Relaxed structures from a DFT study of atomic Cl adsorbed on Si-terminated C49-TiSi2(021) (axes a < c < b)

They can include metastable forms and reference structures, such as a clean host or a free molecule. Learned potentials proposed many of the starting structures, and made any amorphous part.

A slab (ClSi60Ti30), relaxed in rev-vdW-DF2 with the first 50 atoms held:
91
Lattice="11.7086 0 0 -1.6479 11.592 0 0 0 22.5" pbc="T T F"
Si 1.822 2.099 6
Si 10.859 4.418 6
Si 8.188 6.736 6
Si 5.517 9.055 6
Si 2.845 11.373 6
Si 8.806 2.053 6.371
Si 6.135 4.371 6.371
Si 3.464 6.689 6.371
Si 0.793 9.008 6.371
Si 9.83 11.326 6.371
Ti 7.108 0.096 7.026
Ti 4.437 2.414 7.026
Ti 1.766 4.732 7.026
Ti -0.906 7.051 7.026
Ti 8.132 9.369 7.026
Ti 11.299 2.226 7.299
Ti 8.627 4.544 7.299
Ti 5.956 6.863 7.299
Ti 3.285 9.181 7.299
Ti 0.614 11.499 7.299
Si 9.6 0.269 7.954
Si 6.929 2.587 7.954
Si 4.258 4.906 7.954
Si 1.586 7.224 7.954
Si -1.085 9.543 7.954
Si 4.876 0.222 8.325
Si 2.205 2.541 8.325
Si -0.466 4.859 8.325
Si 8.571 7.177 8.325
Si 5.9 9.496 8.325
Si 0.732 0.844 9.162
Si 9.77 3.162 9.162
Si 7.098 5.481 9.162
Si 4.427 7.799 9.162
Si 1.756 10.117 9.162
Si 7.717 0.797 9.533
Si 5.045 3.115 9.533
Si 2.374 5.434 9.533
Si -0.297 7.752 9.533
Si 8.74 10.07 9.533
Ti 3.347 1.158 10.188
Ti 0.676 3.477 10.188
Ti 9.713 5.795 10.188
Ti 7.042 8.114 10.188
Ti 4.371 10.432 10.188
Ti 10.209 0.97 10.46
Ti 7.538 3.289 10.46
Ti 4.866 5.607 10.46
Ti 2.195 7.926 10.46
Ti -0.476 10.244 10.46
Si 5.851 1.345 11.137
Si 3.167 3.663 11.127
Si 0.497 5.971 11.135
Si 9.536 8.288 11.135
Si 6.876 10.607 11.127
Si 1.135 1.319 11.505
Si 10.178 3.639 11.511
Si 7.512 5.952 11.511
Si 4.841 8.264 11.505
Si 2.131 10.55 11.489
Si 8.706 1.944 12.329
Si 6.041 4.256 12.329
Si 3.367 6.566 12.319
Si 0.676 8.874 12.329
Si 9.721 11.213 12.319
Si 3.907 1.855 12.797
Si 1.244 4.136 12.81
Si 10.285 6.454 12.808
Si 7.615 8.769 12.81
Si 4.982 11.085 12.797
Ti 11.244 2.166 13.322
Ti 8.572 4.481 13.34
Ti 5.905 6.8 13.322
Ti 3.242 9.087 13.325
Ti 0.527 11.444 13.325
Ti 3.782 4.363 13.611
Ti 1.113 6.673 13.614
Ti 10.145 8.996 13.615
Ti 7.482 11.314 13.611
Ti 6.454 2.04 13.658
Si 2.999 11.55 14.156
Si 2.099 2.446 14.372
Si -0.558 4.757 14.368
Si 8.483 7.072 14.368
Si 5.821 9.378 14.372
Si 8.915 2.141 14.64
Si 6.207 4.491 14.64
Si 3.544 6.774 14.638
Si 0.865 9.091 14.647
Si 9.903 11.417 14.638
Cl 5.556 1.005 15.834

A slab (ClSi60Ti30), relaxed in rev-vdW-DF2 with the first 50 atoms held:
91
Lattice="11.7086 0 0 -1.6479 11.592 0 0 0 22.5" pbc="T T F"
Si 1.822 2.099 6
Si 10.859 4.418 6
Si 8.188 6.736 6
Si 5.517 9.055 6
Si 2.845 11.373 6
Si 8.806 2.053 6.371
Si 6.135 4.371 6.371
Si 3.464 6.689 6.371
Si 0.793 9.008 6.371
Si 9.83 11.326 6.371
Ti 7.108 0.096 7.026
Ti 4.437 2.414 7.026
Ti 1.766 4.732 7.026
Ti -0.906 7.051 7.026
Ti 8.132 9.369 7.026
Ti 11.299 2.226 7.299
Ti 8.627 4.544 7.299
Ti 5.956 6.863 7.299
Ti 3.285 9.181 7.299
Ti 0.614 11.499 7.299
Si 9.6 0.269 7.954
Si 6.929 2.587 7.954
Si 4.258 4.906 7.954
Si 1.586 7.224 7.954
Si -1.085 9.543 7.954
Si 4.876 0.222 8.325
Si 2.205 2.541 8.325
Si -0.466 4.859 8.325
Si 8.571 7.177 8.325
Si 5.9 9.496 8.325
Si 0.732 0.844 9.162
Si 9.77 3.162 9.162
Si 7.098 5.481 9.162
Si 4.427 7.799 9.162
Si 1.756 10.117 9.162
Si 7.717 0.797 9.533
Si 5.045 3.115 9.533
Si 2.374 5.434 9.533
Si -0.297 7.752 9.533
Si 8.74 10.07 9.533
Ti 3.347 1.158 10.188
Ti 0.676 3.477 10.188
Ti 9.713 5.795 10.188
Ti 7.042 8.114 10.188
Ti 4.371 10.432 10.188
Ti 10.209 0.97 10.46
Ti 7.538 3.289 10.46
Ti 4.866 5.607 10.46
Ti 2.195 7.926 10.46
Ti -0.476 10.244 10.46
Si 5.843 1.335 11.138
Si 3.172 3.664 11.141
Si 0.51 5.974 11.141
Si 9.537 8.291 11.138
Si 6.868 10.612 11.139
Si 1.147 1.316 11.512
Si 10.179 3.639 11.512
Si 7.523 5.937 11.49
Si 4.827 8.259 11.498
Si 2.148 10.603 11.49
Si 8.705 1.943 12.325
Si 6.019 4.259 12.321
Si 0.698 8.877 12.321
Si 9.736 11.21 12.325
Si 3.427 6.647 12.511
Si 3.918 1.832 12.796
Si 1.233 4.119 12.764
Si 10.3 6.455 12.796
Si 7.636 8.788 12.806
Si 4.954 11.116 12.806
Ti 11.236 2.153 13.324
Ti 8.566 4.488 13.329
Ti 6.014 6.788 13.313
Ti 3.203 9.228 13.313
Ti 0.567 11.431 13.329
Ti 6.452 2.065 13.618
Ti 3.731 4.358 13.641
Ti 1.119 6.626 13.641
Ti 10.173 8.997 13.618
Ti 7.486 11.324 13.615
Si 4.786 0.158 14.346
Si 2.09 2.385 14.319
Si -0.604 4.724 14.319
Si 8.52 7.079 14.346
Si 5.827 9.412 14.407
Si 8.873 2.151 14.641
Si 6.169 4.49 14.632
Si 0.906 9.058 14.632
Si 9.918 11.406 14.641
Si 4.157 7.488 14.884
Cl 2.578 5.668 15.515
